Relaxed structures from a DFT study of gaseous AsH2(OtBu); name: (tert-butoxy)arsine

They can include metastable forms and fragments. An ion may have rearranged or come apart. Learned potentials proposed many of the starting structures.

The neutral form of AsH2(OtBu) (1 As, 4 C, 11 H and 1 O atoms, singlet), relaxed in ωB97X-D3(BJ):
17
pbc="F F F"
As 0.82 1.565 2.037
H 0.568 0.212 2.707
H 2.217 1.121 1.594
C -0.814 0.532 -1.559
C -0.199 0.104 -0.226
C 1.163 -0.551 -0.456
C -1.144 -0.841 0.518
O -0.072 1.339 0.515
H -0.998 -0.341 -2.204
H -1.769 1.05 -1.385
H -0.137 1.224 -2.085
H 1.604 -0.916 0.484
H 1.862 0.164 -0.917
H 1.055 -1.414 -1.132
H -0.727 -1.14 1.492
H -2.114 -0.35 0.688
H -1.314 -1.758 -0.069

The cation of AsH2(OtBu) (1 As, 4 C, 11 H and 1 O atoms, charge +1, doublet), relaxed in ωB97X-D3(BJ):
17
pbc="F F F"
As 0.585 2.166 1.196
H -0.146 2.828 2.333
H 1.875 1.591 1.731
C -0.754 0.252 -1.505
C -0.199 -0.217 -0.167
C 1.295 -0.483 -0.209
C -0.989 -1.38 0.42
O -0.485 0.908 0.796
H -0.648 -0.558 -2.242
H -1.82 0.506 -1.42
H -0.202 1.129 -1.88
H 1.692 -0.75 0.784
H 1.856 0.375 -0.621
H 1.489 -1.333 -0.878
H -0.602 -1.665 1.409
H -2.054 -1.124 0.507
H -0.894 -2.246 -0.253

The anion of AsH2(OtBu) (1 As, 4 C, 11 H and 1 O atoms, charge -1, doublet), relaxed in ωB97X-D3(BJ):
17
pbc="F F F"
As -0.375 -2.868 0.609
H 0.785 -3.523 -0.122
H 0.408 -2.712 1.907
C 1.112 1.364 -0.63
C 0.14 0.252 -0.17
C -1.075 0.241 -1.13
C -0.359 0.605 1.252
O 0.816 -0.953 -0.191
H 1.98 1.394 0.049
H 1.482 1.128 -1.642
H 0.637 2.364 -0.648
H -0.729 -0.001 -2.149
H -1.783 -0.544 -0.821
H -1.607 1.211 -1.156
H -1.085 -0.151 1.594
H -0.843 1.6 1.297
H 0.494 0.592 1.951

The neutral form of AsH(OtBu) (1 As, 4 C, 10 H and 1 O atoms, doublet), relaxed in ωB97X-D3(BJ):
16
pbc="F F F"
As 0.049 0.734 2.598
H 0.334 -0.315 3.667
C -1.405 0.43 -0.283
C 0.015 -0.101 -0.074
C 1.059 0.948 -0.465
C 0.228 -1.392 -0.864
O 0.197 -0.487 1.307
H -1.584 0.643 -1.348
H -1.57 1.362 0.281
H -2.142 -0.314 0.056
H 0.987 1.181 -1.539
H 2.072 0.573 -0.254
H 0.913 1.886 0.095
H 0.11 -1.21 -1.944
H 1.239 -1.786 -0.681
H -0.502 -2.153 -0.552

The cation of AsH(OtBu) (1 As, 4 C, 10 H and 1 O atoms, charge +1, singlet), relaxed in ωB97X-D3(BJ):
16
pbc="F F F"
As -0.616 0.05 2.625
H 0.434 -0.399 3.641
C -1.359 0.513 -0.238
C 0.061 -0.013 -0.127
C 1.103 0.988 -0.604
C 0.235 -1.388 -0.757
O 0.411 -0.234 1.33
H -1.596 0.672 -1.3
H -1.482 1.485 0.27
H -2.1 -0.204 0.154
H 0.971 1.151 -1.684
H 2.12 0.606 -0.433
H 0.99 1.957 -0.095
H 0.075 -1.304 -1.842
H 1.25 -1.772 -0.584
H -0.497 -2.106 -0.357

The anion of AsH(OtBu) (1 As, 4 C, 10 H and 1 O atoms, charge -1, singlet), relaxed in ωB97X-D3(BJ):
16
pbc="F F F"
As 0.526 0.553 2.739
H -0.961 0.333 3.101
C -1.318 0.338 -0.037
C 0.135 -0.158 -0.034
C 1.067 0.956 -0.537
C 0.261 -1.386 -0.949
O 0.524 -0.605 1.25
H -1.639 0.64 -1.05
H -1.413 1.197 0.646
H -1.986 -0.461 0.325
H 0.784 1.298 -1.549
H 2.107 0.588 -0.565
H 1.022 1.806 0.161
H -0.008 -1.148 -1.993
H 1.298 -1.761 -0.925
H -0.399 -2.19 -0.585
